Relaxed structures from a DFT study of B on Ge's site at the perfect screw dislocation in Ge (Fd-3m)

They can include metastable forms and reference structures, such as a clean host or a free molecule. Learned potentials proposed many of the starting structures, and made any amorphous part.

The defect in the dipole's cell (BGe575, charge -1), relaxed in r2SCAN:
576
Lattice="21.2816 -19.7002 2.0054 20.7081 19.7002 -2.014 0 0 16.0607" pbc="T T T"
Ge 30.175 10.246 -1.006
Ge 27.841 9.471 -0.775
Ge 13.867 6.91 -0.657
Ge 13.87 9.369 -0.722
Ge 25.525 6.191 -0.565
Ge 16.188 10.21 -0.582
Ge 23.176 10.285 -0.567
Ge 25.488 13.586 -0.606
Ge 18.555 6.14 -0.487
Ge 20.87 6.983 -0.478
Ge 20.857 9.444 -0.522
Ge 16.184 12.671 -0.547
Ge 23.166 12.747 -0.513
Ge 18.5 13.509 -0.47
Ge 18.59 3.682 -0.341
Ge 18.473 15.968 -0.333
Ge 20.779 16.822 -0.311
Ge 20.711 19.278 -0.053
Ge 16.451 0.382 -0.031
Ge 40.802 0.403 0.007
Ge 14.193 -0.473 0.051
Ge 30.258 0.396 0.074
Ge 5.834 0.472 0.085
Ge 25.762 -3.662 0.412
Ge 14.117 -2.938 0.374
Ge 5.713 2.922 0.373
Ge 36.027 3.581 0.393
Ge 33.713 2.662 0.497
Ge 28.081 -2.819 0.553
Ge 8.046 3.674 0.629
Ge 11.827 -6.298 0.747
Ge 11.838 -3.877 0.668
Ge 8.046 6.155 0.731
Ge 30.467 -6.952 0.865
Ge 31.355 6.957 0.87
Ge 31.359 9.42 0.948
Ge 10.359 9.431 1.008
Ge 9.474 -6.992 1.083
Ge 10.36 6.962 1.089
Ge 32.768 -6.115 1.216
Ge 29.01 6.233 1.194
Ge 12.692 10.217 1.231
Ge 32.753 -3.623 1.288
Ge 29.012 3.803 1.251
Ge 26.681 10.282 1.285
Ge 26.676 12.752 1.348
Ge 7.063 -2.776 1.44
Ge 12.754 2.801 1.406
Ge 15.05 6.113 1.401
Ge 17.36 9.405 1.444
Ge 24.352 9.469 1.422
Ge 15.008 13.492 1.446
Ge 22.045 6.167 1.537
Ge 17.372 6.946 1.494
Ge 24.362 7.009 1.455
Ge 19.678 10.245 1.486
Ge 19.665 12.704 1.532
Ge 21.98 13.546 1.52
Ge 4.748 -3.644 1.564
Ge 35.096 -2.93 1.59
Ge 26.721 2.913 1.575
Ge 15.072 3.65 1.552
Ge 10.754 -0.567 1.675
Ge 19.766 2.858 1.702
Ge 22.073 3.707 1.676
Ge 21.945 16.004 1.666
Ge 34.909 -0.479 1.815
Ge 26.689 0.451 1.891
Ge 17.547 -0.451 2.039
Ge 24.418 -0.396 1.979
Ge 2.286 0.437 1.99
Ge 12.972 0.372 1.965
Ge 19.85 0.404 1.985
Ge 37.25 0.368 1.969
Ge 6.97 -0.34 2.117
Ge 20.033 -16.842 2.274
Ge 22.34 -15.986 2.297
Ge 22.244 -3.697 2.303
Ge 17.597 -2.909 2.28
Ge 24.552 -2.843 2.346
Ge 37.239 2.816 2.347
Ge 22.319 -13.527 2.433
Ge 19.956 -7.004 2.439
Ge 22.272 -6.156 2.449
Ge 15.289 -3.756 2.384
Ge 4.541 3.741 2.387
Ge 17.64 -12.783 2.474
Ge 24.634 -12.684 2.51
Ge 17.642 -10.316 2.527
Ge 24.635 -10.223 2.544
Ge 19.961 -9.467 2.483
Ge 15.302 -6.214 2.523
Ge 15.317 -13.64 2.564
Ge 26.961 -6.918 2.622
Ge 10.626 -2.894 2.614
Ge 32.541 3.61 2.632
Ge 12.985 -9.503 2.734
Ge 26.952 -9.376 2.685
Ge 12.989 -7.051 2.741
Ge 29.323 -3.65 2.695
Ge 29.299 -6.121 2.815
Ge 30.156 0.534 2.81
Ge 9.199 3.009 2.763
Ge 32.543 6.083 2.794
Ge 9.101 0.598 3.048
Ge 30.178 10.257 3.013
Ge 33.969 -7.024 3.225
Ge 8.3 -6.134 3.162
Ge 30.201 2.941 3.178
Ge 11.547 6.122 3.17
Ge 8.315 -3.658 3.283
Ge 11.552 3.649 3.314
Ge 27.86 6.989 3.27
Ge 13.857 9.418 3.299
Ge 27.852 9.456 3.264
Ge 31.637 -2.888 3.364
Ge 13.869 6.947 3.363
Ge 16.187 10.221 3.434
Ge 23.173 10.276 3.446
Ge 25.484 13.574 3.396
Ge 18.547 6.132 3.525
Ge 25.531 6.192 3.457
Ge 20.865 6.976 3.533
Ge 20.854 9.436 3.49
Ge 16.173 12.68 3.468
Ge 23.164 12.737 3.498
Ge 18.49 13.52 3.547
Ge 36.275 -3.751 3.589
Ge 3.542 -2.839 3.634
Ge 16.265 2.822 3.619
Ge 25.555 3.734 3.582
Ge 38.582 -2.911 3.696
Ge 23.248 2.89 3.704
Ge 18.579 3.672 3.669
Ge 18.461 15.981 3.688
Ge 20.768 16.827 3.711
Ge 28.024 -0.342 3.844
Ge 38.504 -0.453 3.923
Ge 3.373 -0.394 3.988
Ge 21.029 -0.42 4.018
Ge 16.312 0.374 3.99
Ge 23.321 0.435 3.98
Ge 33.963 0.358 4.002
Ge 40.813 0.399 3.985
Ge 20.674 19.281 3.989
Ge 13.993 -0.489 4.1
Ge 5.633 0.459 4.069
Ge 23.518 -16.809 4.276
Ge 18.847 -16.034 4.315
Ge 18.77 -3.731 4.303
Ge 21.078 -2.876 4.279
Ge 31.745 -0.566 4.305
Ge 18.792 -6.19 4.44
Ge 25.753 -3.639 4.422
Ge 14.113 -2.939 4.388
Ge 5.71 2.923 4.391
Ge 36.056 3.636 4.423
Ge 18.827 -13.573 4.459
Ge 25.806 -13.502 4.52
Ge 21.144 -12.723 4.45
Ge 21.14 -10.262 4.493
Ge 23.459 -9.417 4.536
Ge 16.477 -7.033 4.517
Ge 23.457 -6.953 4.483
Ge 28.07 -2.775 4.539
Ge 14.159 -12.801 4.62
Ge 16.477 -9.495 4.551
Ge 25.777 -6.106 4.581
Ge 11.78 -3.691 4.644
Ge 33.737 2.787 4.558
Ge 28.128 -12.684 4.695
Ge 14.163 -10.343 4.689
Ge 28.13 -10.226 4.71
Ge 11.782 -6.171 4.748
Ge 7.99 3.862 4.686
Ge 8 6.283 4.764
Ge 30.466 -6.98 4.895
Ge 31.36 6.935 4.872
Ge 30.458 -9.441 4.967
Ge 10.363 9.436 5.03
Ge 31.358 9.404 4.956
Ge 9.467 -6.975 5.108
Ge 10.355 6.974 5.101
Ge 32.821 -6.291 5.235
Ge 29.052 6.116 5.231
Ge 32.828 -3.874 5.317
Ge 29.062 3.628 5.326
Ge 12.689 10.226 5.29
Ge 26.665 10.301 5.292
Ge 7.073 -2.818 5.421
Ge 15.047 6.101 5.412
Ge 24.347 9.467 5.437
Ge 26.661 12.76 5.363
Ge 12.764 2.764 5.452
Ge 22.038 6.169 5.549
Ge 17.37 6.94 5.508
Ge 24.355 7.006 5.469
Ge 17.36 9.402 5.456
Ge 19.681 10.244 5.498
Ge 19.669 12.705 5.541
Ge 15.01 13.491 5.477
Ge 21.987 13.55 5.531
Ge 4.755 -3.664 5.565
Ge 35.108 -2.94 5.604
Ge 26.722 2.91 5.598
Ge 15.079 3.631 5.57
Ge 9.07 0.551 5.691
Ge 19.759 2.859 5.711
Ge 22.066 3.71 5.684
Ge 21.957 16.011 5.675
Ge 35.181 -0.477 5.923
Ge 26.877 0.463 5.886
Ge 17.545 -0.455 6
Ge 6.854 -0.389 5.981
Ge 24.545 -0.39 6.001
Ge 19.832 0.403 5.965
Ge 37.436 0.373 6.009
Ge 12.855 0.327 6.128
Ge 2.272 0.435 6.057
Ge 20.036 -16.846 6.281
Ge 22.344 -15.996 6.306
Ge 22.256 -3.687 6.323
Ge 17.59 -2.911 6.284
Ge 22.323 -13.536 6.445
Ge 15.285 -3.762 6.401
Ge 24.571 -2.836 6.375
Ge 37.269 2.818 6.357
Ge 4.536 3.741 6.4
Ge 17.653 -12.759 6.493
Ge 24.639 -12.691 6.524
Ge 17.65 -10.299 6.544
Ge 19.968 -9.454 6.502
Ge 19.963 -6.994 6.459
Ge 15.302 -6.221 6.529
Ge 22.28 -6.147 6.467
Ge 15.335 -13.603 6.593
Ge 24.633 -10.231 6.559
Ge 26.953 -6.946 6.63
Ge 9.2 2.876 6.631
Ge 12.979 -9.504 6.716
Ge 26.959 -9.413 6.694
Ge 12.98 -7.042 6.703
Ge 29.274 -3.652 6.684
Ge 32.508 3.628 6.701
Ge 29.275 -6.124 6.826
Ge 10.627 -3.022 6.777
Ge 32.524 6.103 6.825
Ge 31.715 -0.611 6.944
Ge 30.175 10.243 7.022
Ge 10.726 -0.612 7.062
Ge 8.28 -6.131 7.186
Ge 31.625 -3.018 7.243
Ge 11.528 6.114 7.179
Ge 27.844 7.01 7.239
Ge 27.843 9.464 7.25
Ge 33.967 -7.014 7.318
Ge 8.276 -3.661 7.331
Ge 11.512 3.639 7.299
Ge 13.867 9.376 7.315
Ge 30.205 2.846 7.378
Ge 13.865 6.915 7.375
Ge 16.188 10.21 7.449
Ge 25.489 13.584 7.421
Ge 18.556 6.139 7.541
Ge 25.528 6.187 7.464
Ge 20.858 9.442 7.507
Ge 23.177 10.284 7.461
Ge 16.183 12.67 7.485
Ge 23.166 12.746 7.515
Ge 36.267 -3.752 7.614
Ge 3.563 -2.842 7.638
Ge 16.283 2.829 7.643
Ge 25.543 3.73 7.602
Ge 20.872 6.982 7.55
Ge 18.499 13.511 7.561
Ge 38.573 -2.908 7.728
Ge 23.235 2.89 7.71
Ge 18.591 3.681 7.686
Ge 18.472 15.97 7.699
Ge 20.778 16.823 7.72
Ge 33.844 0.315 7.878
Ge 38.508 -0.455 8.018
Ge 3.509 -0.392 8.008
Ge 20.994 -0.421 8.007
Ge 27.882 -0.384 8.044
Ge 16.453 0.382 7.996
Ge 23.298 0.433 7.95
Ge 40.795 0.403 8.041
Ge 20.705 19.278 7.982
Ge 14.194 -0.474 8.079
Ge 5.83 0.472 8.116
Ge 23.509 -16.806 8.302
Ge 18.865 -16.024 8.327
Ge 18.76 -3.725 8.314
Ge 21.067 -2.875 8.289
Ge 25.763 -3.658 8.445
Ge 14.117 -2.939 8.403
Ge 30.105 0.532 8.383
Ge 5.711 2.922 8.404
Ge 36.069 3.62 8.428
Ge 18.838 -13.566 8.472
Ge 25.808 -13.5 8.545
Ge 21.152 -12.721 8.461
Ge 21.144 -10.262 8.507
Ge 16.468 -7.031 8.534
Ge 23.456 -6.958 8.5
Ge 18.783 -6.186 8.454
Ge 33.755 2.752 8.55
Ge 14.147 -12.781 8.642
Ge 16.473 -9.492 8.568
Ge 23.461 -9.418 8.55
Ge 25.776 -6.121 8.597
Ge 28.083 -2.813 8.604
Ge 14.146 -10.312 8.704
Ge 11.838 -3.878 8.697
Ge 8.045 3.674 8.66
Ge 28.121 -12.66 8.762
Ge 28.126 -10.206 8.757
Ge 11.828 -6.299 8.776
Ge 8.045 6.155 8.763
Ge 30.461 -6.958 8.909
Ge 31.353 6.962 8.905
Ge 30.462 -9.427 8.985
Ge 10.359 9.43 9.044
Ge 31.36 9.424 8.979
Ge 9.474 -6.995 9.111
Ge 10.36 6.961 9.122
Ge 29 6.265 9.24
Ge 32.767 -6.135 9.278
Ge 28.991 3.844 9.314
Ge 12.691 10.218 9.275
Ge 26.681 10.281 9.31
Ge 32.748 -3.647 9.411
Ge 12.754 2.8 9.435
Ge 15.051 6.112 9.43
Ge 26.676 12.751 9.375
Ge 7.063 -2.777 9.469
Ge 17.373 6.944 9.522
Ge 24.362 7.007 9.483
Ge 17.362 9.404 9.473
Ge 24.352 9.468 9.451
Ge 19.68 10.244 9.515
Ge 15.011 13.488 9.48
Ge 21.982 13.546 9.549
Ge 4.748 -3.645 9.592
Ge 35.095 -2.935 9.631
Ge 26.71 2.918 9.616
Ge 15.073 3.649 9.581
Ge 22.045 6.166 9.566
Ge 19.667 12.703 9.561
Ge 10.756 -0.568 9.704
Ge 19.765 2.858 9.731
Ge 22.073 3.706 9.705
Ge 21.947 16.004 9.695
Ge 34.937 -0.49 9.938
Ge 26.644 0.456 9.946
Ge 24.386 -0.396 10.024
Ge 2.281 0.438 10.022
Ge 12.974 0.371 9.994
Ge 19.851 0.403 10.011
Ge 37.266 0.371 10.033
Ge 17.547 -0.452 10.066
Ge 6.971 -0.341 10.145
Ge 20.033 -16.841 10.305
Ge 22.34 -15.985 10.327
Ge 22.241 -3.697 10.334
Ge 17.598 -2.909 10.309
Ge 15.29 -3.755 10.414
Ge 24.546 -2.842 10.379
Ge 37.249 2.821 10.388
Ge 4.54 3.742 10.418
Ge 22.319 -13.526 10.463
Ge 17.655 -12.768 10.505
Ge 24.634 -12.682 10.541
Ge 19.966 -9.461 10.514
Ge 19.958 -7 10.47
Ge 22.272 -6.154 10.481
Ge 15.334 -13.612 10.596
Ge 17.648 -10.306 10.558
Ge 24.636 -10.22 10.575
Ge 15.302 -6.213 10.553
Ge 10.626 -2.895 10.644
Ge 26.953 -9.372 10.717
Ge 26.962 -6.912 10.655
Ge 29.328 -3.63 10.749
Ge 32.546 3.629 10.691
Ge 12.986 -9.501 10.764
Ge 12.99 -7.05 10.771
Ge 9.2 3.008 10.793
Ge 32.546 6.099 10.83
Ge 29.299 -6.107 10.854
Ge 30.177 10.261 11.045
Ge 9.102 0.597 11.076
Ge 30.144 0.567 11.081
Ge 8.3 -6.134 11.191
Ge 30.192 2.991 11.24
Ge 11.549 6.119 11.201
Ge 33.969 -7.022 11.285
Ge 8.315 -3.658 11.312
Ge 11.553 3.646 11.345
Ge 27.849 7.011 11.313
Ge 13.861 9.409 11.332
Ge 27.847 9.472 11.3
Ge 13.872 6.941 11.395
Ge 25.485 13.573 11.425
Ge 31.616 -2.803 11.462
Ge 25.526 6.197 11.49
Ge 20.855 9.435 11.519
Ge 16.189 10.218 11.465
Ge 23.174 10.276 11.475
Ge 16.178 12.677 11.5
Ge 23.165 12.736 11.527
Ge 36.28 -3.757 11.626
Ge 16.265 2.82 11.648
Ge 25.546 3.739 11.621
Ge 18.548 6.132 11.555
Ge 20.865 6.976 11.562
Ge 18.494 13.518 11.577
Ge 38.584 -2.91 11.729
Ge 3.543 -2.84 11.663
Ge 23.241 2.892 11.737
Ge 18.579 3.671 11.698
Ge 18.466 15.978 11.719
Ge 20.772 16.826 11.74
Ge 27.966 -0.335 11.905
Ge 38.507 -0.453 11.982
Ge 3.375 -0.394 12.017
Ge 16.314 0.373 12.019
Ge 23.297 0.438 12.022
Ge 40.815 0.401 12.027
Ge 20.685 19.281 12.022
Ge 13.994 -0.489 12.13
Ge 21.013 -0.42 12.053
Ge 33.904 0.341 12.089
Ge 5.634 0.459 12.098
Ge 23.517 -16.807 12.308
Ge 18.855 -16.031 12.349
Ge 18.768 -3.73 12.334
Ge 21.074 -2.876 12.311
Ge 14.114 -2.938 12.419
Ge 5.71 2.923 12.421
Ge 18.831 -13.569 12.492
Ge 21.148 -12.721 12.482
Ge 21.142 -10.259 12.525
Ge 16.477 -7.031 12.548
Ge 23.458 -6.951 12.515
Ge 18.791 -6.189 12.471
Ge 25.746 -3.635 12.455
Ge 36.059 3.639 12.457
Ge 25.807 -13.499 12.551
Ge 16.479 -9.491 12.582
Ge 23.461 -9.414 12.567
Ge 25.776 -6.1 12.614
Ge 28.056 -2.765 12.586
Ge 33.746 2.784 12.603
Ge 14.165 -12.793 12.654
Ge 28.128 -12.68 12.726
Ge 14.165 -10.336 12.721
Ge 28.132 -10.222 12.741
Ge 11.781 -3.69 12.674
Ge 31.705 -0.536 12.682
Ge 7.99 3.862 12.715
Ge 11.782 -6.17 12.778
Ge 8.001 6.282 12.793
Ge 30.47 -6.972 12.93
Ge 31.359 6.945 12.908
Ge 30.459 -9.434 12.999
Ge 31.357 9.411 12.987
Ge 9.467 -6.971 13.139
Ge 10.356 6.973 13.13
Ge 10.365 9.435 13.058
Ge 32.812 -6.255 13.286
Ge 29.045 6.142 13.27
Ge 12.692 10.222 13.317
Ge 26.662 10.308 13.328
Ge 32.81 -3.828 13.388
Ge 29.055 3.663 13.371
Ge 15.05 6.096 13.442
Ge 26.659 12.765 13.397
Ge 7.074 -2.819 13.45
Ge 12.764 2.763 13.483
Ge 17.371 6.939 13.539
Ge 24.351 7.01 13.502
Ge 17.362 9.401 13.487
Ge 24.345 9.47 13.469
Ge 19.682 10.243 13.528
Ge 15.013 13.491 13.505
Ge 4.755 -3.665 13.594
Ge 35.109 -2.942 13.631
Ge 26.72 2.916 13.633
Ge 15.081 3.627 13.6
Ge 22.035 6.171 13.581
Ge 19.672 12.704 13.572
Ge 21.989 13.549 13.561
Ge 9.071 0.551 13.719
Ge 19.756 2.86 13.743
Ge 22.062 3.713 13.718
Ge 21.958 16.01 13.706
Ge 26.844 0.467 13.94
Ge 17.54 -0.455 14.033
Ge 35.15 -0.49 13.981
Ge 6.855 -0.389 14.01
Ge 24.523 -0.387 14.038
Ge 19.824 0.404 14.001
Ge 2.28 0.435 14.087
Ge 37.408 0.368 14.058
Ge 12.856 0.327 14.159
Ge 20.039 -16.844 14.317
Ge 22.347 -15.993 14.339
Ge 17.589 -2.91 14.315
Ge 15.285 -3.761 14.432
Ge 22.252 -3.686 14.355
Ge 24.563 -2.834 14.408
Ge 37.264 2.812 14.393
Ge 4.538 3.742 14.43
Ge 22.327 -13.531 14.477
Ge 17.655 -12.758 14.525
Ge 19.969 -9.453 14.533
Ge 19.962 -6.994 14.49
Ge 22.279 -6.147 14.498
Ge 15.338 -13.601 14.625
Ge 24.644 -12.683 14.556
Ge 17.651 -10.297 14.575
Ge 24.641 -10.221 14.589
Ge 15.302 -6.22 14.56
Ge 12.979 -9.501 14.748
Ge 26.969 -9.394 14.723
Ge 12.98 -7.04 14.735
Ge 26.974 -6.92 14.66
Ge 29.332 -3.588 14.705
Ge 9.201 2.875 14.66
Ge 32.513 3.635 14.724
Ge 10.628 -3.022 14.808
Ge 29.299 -6.074 14.852
Ge 32.528 6.105 14.853
Ge 10.726 -0.612 15.092
B 31.754 -0.639 15.057
Ge 8.279 -6.129 15.218
Ge 31.651 -2.729 15.243
Ge 11.528 6.113 15.208
Ge 33.971 -7.02 15.341
Ge 11.512 3.638 15.329
Ge 27.84 7.02 15.278
Ge 8.276 -3.659 15.362
Ge 30.227 2.8 15.363
Ge 36.271 -3.754 15.64
Ge 25.541 3.735 15.634
Ge 3.565 -2.843 15.668
Ge 16.283 2.83 15.676
Ge 23.233 2.892 15.742
Ge 38.576 -2.91 15.755
Ge 33.615 0.189 15.831
Ge 38.519 -0.457 16.042
Ge 3.515 -0.393 16.038
Ge 20.988 -0.42 16.042
Ge 27.941 -0.387 16.043
Ge 23.29 0.435 15.988
Ge 23.512 -16.806 16.333
Ge 18.759 -3.725 16.346
Ge 21.065 -2.875 16.322
Ge 18.861 -16.027 16.36
Ge 18.835 -13.569 16.504
Ge 21.15 -12.722 16.493
Ge 21.144 -10.263 16.537
Ge 23.457 -6.959 16.529
Ge 18.783 -6.186 16.485
Ge 25.81 -13.498 16.575
Ge 16.473 -9.492 16.599
Ge 23.461 -9.418 16.58
Ge 16.468 -7.031 16.566
Ge 25.777 -6.122 16.625
Ge 14.148 -12.78 16.671
Ge 14.148 -10.311 16.735
Ge 28.123 -12.658 16.791
Ge 28.13 -10.202 16.784
Ge 30.464 -9.422 17.009
